Crystal record: Cd3Al3Sb3S2O (Cm)

Cd3Al3Sb3S2O was built from CdAlSbS (R3m; itself a constructed crystal) by replacing 33.3% of the S by O in an ordered pattern.

Method
r2SCAN: meta-GGA DFT, gave the structure
HISS: hybrid DFT, relaxed for itself
PBEsol: plane-wave DFT, relaxed for itself

Computing times, on virtual CPUs of a shared Intel Xeon server
Method | k-points | One run
r2SCAN | 5×5×5 | 3.3 min on 2 CPUs
PBEsol | 5×5×5 | 4.2 min on 1 CPU
r2SCAN (second run) | 5×5×5 | 3.6 min on 1 CPU
HSE06 | 5×5×5 | 2.7 min on 8 CPUs
HISS | 5×5×5 | 2.9 min on 8 CPUs
One run is the wall time to compute the 12-atom cell from scratch, at fixed geometry with those k-points, plus any analysis of its bands, orbitals and charges, which differs between methods.

Spin-orbit coupling is left out of the properties listed below, though the crystal holds Sb. The formation energy's elemental references include the S8 molecule. HISS is a doubly range-separated hybrid on PBE, with exact exchange only at middle range.

Structure
data_Cd3Al3Sb3S2O
_symmetry_space_group_name_H-M 'Cm'
_symmetry_Int_Tables_number 8
_cell_length_a 7.297
_cell_length_b 12.668
_cell_length_c 7.054
_cell_angle_alpha 90
_cell_angle_beta 109.86
_cell_angle_gamma 90
loop_
_atom_site_label
_atom_site_fract_x
_atom_site_fract_y
_atom_site_fract_z
Al1 0.4722 0 0.4197
Al2 0.4885 0.3327 0.4679
O1 0.3844 0 0.1508
S1 0.3762 0.3307 0.1255
Cd1 0.0338 0 0.0133
Cd2 0.4903 0.1476 0.0115
Sb1 0.8586 0 0.5956
Sb2 0.3673 0.1611 0.5957

Properties
Band gap (eV): r2SCAN gives 0.00, HISS gives 0.27, PBEsol gives 0.00
Formation energy (eV/atom): r2SCAN gives −0.669, PBEsol gives −0.505
Volume per atom (Å³): r2SCAN gives 25.55, HISS gives 25.22, PBEsol gives 25.10

It has no band gap in r2SCAN.

Stability
At 0 K, r2SCAN finds no imaginary vibration at the zone centre. Its r2SCAN energy of mixing from CdAlSbS and CdAlSbO in the R3m structure is +4 meV/atom.